Relaxed structures from a DFT study of the aqueous half-reaction [Ir(NH3)4(H2O)2]⁴⁺ + e⁻ ⇌ [Ir(NH3)4(H2O)2]³⁺

They can include metastable forms and fragments. Learned potentials proposed many of the starting structures.

A dissolved species (16 H, 1 Ir, 4 N and 2 O atoms, charge +4, doublet), relaxed in B3LYP-D4 in a continuum of water:
23
pbc="F F F"
Ir 0.116 -0.097 -0.092
N -1.665 0.844 -0.467
H -1.628 1.861 -0.311
H -1.919 0.704 -1.456
H -2.445 0.476 0.095
N -0.057 0.587 1.831
H -0.864 0.191 2.333
H -0.13 1.612 1.893
H 0.786 0.317 2.36
N -0.917 -1.847 0.463
H -0.34 -2.463 1.05
H -1.772 -1.649 0.998
H -1.205 -2.4 -0.354
N 1.133 1.671 -0.616
H 0.674 2.516 -0.252
H 1.203 1.79 -1.635
H 2.094 1.679 -0.25
O 0.201 -0.729 -2.004
O 1.862 -0.988 0.361
H 2.731 -0.538 0.351
H -0.272 -1.516 -2.34
H 1.949 -1.857 0.801
H 0.466 -0.165 -2.758

A dissolved species (16 H, 1 Ir, 4 N and 2 O atoms, charge +4, doublet), relaxed in B3LYP-D4 in a continuum of water:
23
pbc="F F F"
Ir 0.02 0.133 -0.113
N 0.078 -1.264 -1.684
H -0.756 -1.195 -2.281
H 0.117 -2.235 -1.35
H 0.891 -1.132 -2.298
N 1.257 -1.054 1.01
H 1.343 -2.015 0.654
H 0.965 -1.117 1.996
H 2.205 -0.647 1.011
N -0.072 1.519 1.471
H -0.951 2.052 1.453
H -0.017 1.072 2.395
H 0.691 2.206 1.428
N -1.544 -0.908 0.703
H -2.423 -0.596 0.262
H -1.475 -1.923 0.541
H -1.649 -0.764 1.716
O 1.629 1.078 -0.876
O -1.253 1.27 -1.177
H 2.172 0.709 -1.601
H 2.145 1.76 -0.402
H -1.741 2.038 -0.818
H -1.631 1.014 -2.041

A dissolved species (16 H, 1 Ir, 4 N and 2 O atoms, charge +4, doublet), relaxed in B3LYP-D4 in a continuum of water:
23
pbc="F F F"
Ir 0 0 0
N -1.695 0.553 -1.1
H -2.403 1.05 -0.547
H -1.44 1.166 -1.885
H -2.156 -0.273 -1.504
N 1.689 -0.562 1.105
H 2.304 -1.223 0.616
H 2.26 0.259 1.346
H 1.417 -1.006 1.992
N -0.655 1.12 1.646
H 0.065 1.791 1.942
H -0.845 0.51 2.452
H -1.511 1.658 1.466
N 0.661 -1.111 -1.651
H 0.687 -0.527 -2.497
H 0.021 -1.892 -1.845
H 1.599 -1.511 -1.533
O 0.974 1.563 -0.683
O -0.973 -1.564 0.683
H 0.598 2.466 -0.735
H -1.888 -1.533 1.03
H -0.596 -2.466 0.737
H 1.888 1.531 -1.034

A dissolved species (16 H, 1 Ir, 4 N and 2 O atoms, charge +4, doublet), relaxed in B3LYP-D4 in a continuum of water:
23
pbc="F F F"
Ir -0.001 -0.001 -0.001
N -1.716 0.562 -1.064
H -2.421 1.034 -0.485
H -1.481 1.202 -1.834
H -2.175 -0.257 -1.484
N 1.706 -0.575 1.071
H 2.245 -1.322 0.617
H 2.343 0.222 1.2
H 1.457 -0.914 2.009
N -0.618 1.131 1.652
H 0.118 1.788 1.942
H -0.812 0.525 2.46
H -1.465 1.687 1.481
N 0.628 -1.12 -1.659
H 0.596 -0.554 -2.517
H 0.013 -1.93 -1.81
H 1.586 -1.48 -1.572
O 0.966 1.554 -0.714
O -0.969 -1.555 0.706
H 1.879 1.52 -1.069
H -1.877 -1.518 1.072
H -0.606 -2.464 0.732
H 0.605 2.464 -0.732

A dissolved species (16 H, 1 Ir, 4 N and 2 O atoms, charge +4, doublet), relaxed in B3LYP-D4 in a continuum of water:
23
pbc="F F F"
Ir -0.031 0.154 0.082
N 1.193 1.13 -1.323
H 1.546 0.497 -2.052
H 0.697 1.887 -1.808
H 2.018 1.555 -0.881
N -0.89 -0.934 -1.427
H -1.702 -0.416 -1.798
H -0.255 -1.098 -2.221
H -1.238 -1.852 -1.116
N 1.357 -1.348 0.216
H 1.986 -1.157 1.01
H 0.937 -2.273 0.388
H 1.95 -1.43 -0.622
N -1.26 -0.852 1.464
H -1.005 -0.636 2.436
H -1.214 -1.874 1.367
H -2.248 -0.591 1.352
O -1.431 1.586 -0.122
O 0.878 1.149 1.58
H -1.392 2.304 -0.784
H -2.328 1.543 0.265
H 0.767 0.938 2.528
H 1.666 1.718 1.466

A dissolved species (16 H, 1 Ir, 4 N and 2 O atoms, charge +4, doublet), relaxed in B3LYP-D4 in a continuum of water:
23
pbc="F F F"
Ir -0.121 0.102 0.083
N 1.417 0.393 -1.239
H 1.51 1.401 -1.434
H 1.268 -0.073 -2.145
H 2.327 0.075 -0.877
N -1.445 -0.169 -1.532
H -1.03 -0.713 -2.299
H -2.298 -0.667 -1.248
H -1.747 0.727 -1.936
N 0.347 -1.892 0.008
H -0.281 -2.41 0.641
H 0.23 -2.301 -0.929
H 1.309 -2.096 0.314
N 1.228 0.35 1.681
H 1.475 1.337 1.828
H 2.111 -0.155 1.532
H 0.84 0.007 2.569
O -0.503 2.079 0.093
O -1.616 -0.275 1.381
H -0.98 2.551 -0.619
H -1.492 -0.407 2.342
H -2.504 -0.592 1.123
H -0.046 2.727 0.664

A dissolved species (16 H, 1 Ir, 4 N and 2 O atoms, charge +4, doublet), relaxed in B3LYP-D4 in a continuum of water:
23
pbc="F F F"
Ir 0.172 0.033 -0.023
N 0.672 -1.732 1.012
H 1.216 -2.377 0.426
H 1.239 -1.539 1.847
H -0.155 -2.252 1.333
N -1.305 -0.985 -1.009
H -0.899 -1.456 -1.832
H -2.06 -0.377 -1.355
H -1.741 -1.72 -0.433
N -0.359 1.78 -1.068
H 0.199 2.592 -0.776
H -1.346 2.041 -0.941
H -0.214 1.672 -2.08
N -1.233 0.466 1.403
H -1.533 -0.354 1.948
H -2.081 0.901 1.011
H -0.837 1.143 2.072
O 1.487 -0.42 -1.477
O 1.562 1.055 1.018
H 1.537 0.053 -2.332
H 2.026 0.705 1.805
H 1.664 2.027 0.989
H 1.988 -1.258 -1.537

A dissolved species (16 H, 1 Ir, 4 N and 2 O atoms, charge +4, doublet), relaxed in B3LYP-D4 in a continuum of water:
23
pbc="F F F"
Ir 0.129 -0.09 0.075
N -1.119 -0.434 1.738
H -1.89 0.241 1.814
H -0.597 -0.387 2.622
H -1.547 -1.367 1.696
N -1.464 -0.432 -1.167
H -1.529 -1.443 -1.362
H -1.379 0.044 -2.076
H -2.365 -0.152 -0.754
N -0.428 1.883 0.049
H 0.143 2.405 0.731
H -1.413 2.025 0.318
H -0.291 2.334 -0.866
N 1.35 0.22 -1.609
H 0.966 0.912 -2.265
H 2.289 0.548 -1.352
H 1.477 -0.648 -2.144
O 1.673 0.357 1.289
O 0.6 -2.046 0.049
H 2.493 0.796 0.988
H 1.602 0.439 2.262
H 0.185 -2.721 0.622
H 1.116 -2.484 -0.657

A dissolved species with 12 outer waters (40 H, 1 Ir, 4 N and 14 O atoms, charge +4, doublet), relaxed in B3LYP-D4 in a continuum of water:
59
pbc="F F F"
Ir 0.751 0.839 -1.07
N -0.717 2.028 -1.912
H -0.902 1.765 -2.885
H -1.618 1.971 -1.412
H -0.459 3.02 -1.929
N 0.408 1.714 0.775
H -0.564 1.6 1.084
H 0.588 2.723 0.766
H 0.996 1.323 1.522
N -0.636 -0.681 -0.637
H -0.263 -1.352 0.04
H -1.517 -0.341 -0.246
H -0.88 -1.214 -1.476
N 2.195 2.294 -1.513
H 2.964 2.274 -0.833
H 1.836 3.255 -1.515
H 2.609 2.136 -2.438
O 1.084 0.029 -2.987
O 2.295 -0.375 -0.275
H 2.954 0.182 0.238
H 1.767 -0.697 -2.976
H 1.974 -1.085 0.353
H 0.248 -0.332 -3.395
O -2.524 0.613 1.99
H -1.724 0.118 2.329
H -2.834 1.151 2.734
O 2.078 0.745 3.211
H 2.475 -0.128 3.441
H 2.167 1.292 4.006
O -0.42 -0.708 2.972
H 0.007 -1.353 2.371
H 0.312 -0.095 3.187
O 3.775 1.313 1.089
H 4.697 1.095 1.296
H 3.281 1.225 1.939
O -4.016 -1.961 -1.226
H -3.091 -2.269 -1.299
H -4.126 -1.571 -0.25
O -3.231 1.609 -0.446
H -2.971 1.312 0.461
H -3.981 2.214 -0.337
O -3.504 -0.197 -2.248
H -4.403 -0.148 -2.624
H -3.466 0.482 -1.474
O -1.257 -0.719 -4.031
H -2.02 -0.589 -3.433
H -1.34 -1.63 -4.353
O 3.095 -1.677 -2.598
H 2.903 -2.627 -2.576
H 3.022 -1.376 -1.667
O 3.04 -1.827 3.54
H 3.993 -1.963 3.414
H 2.823 -2.296 4.363
O 1.379 -2.221 1.399
H 2.012 -2.219 2.159
H 1.358 -3.132 1.069
O -4.414 -1.124 1.109
H -4.497 -1.878 1.713
H -3.712 -0.536 1.495
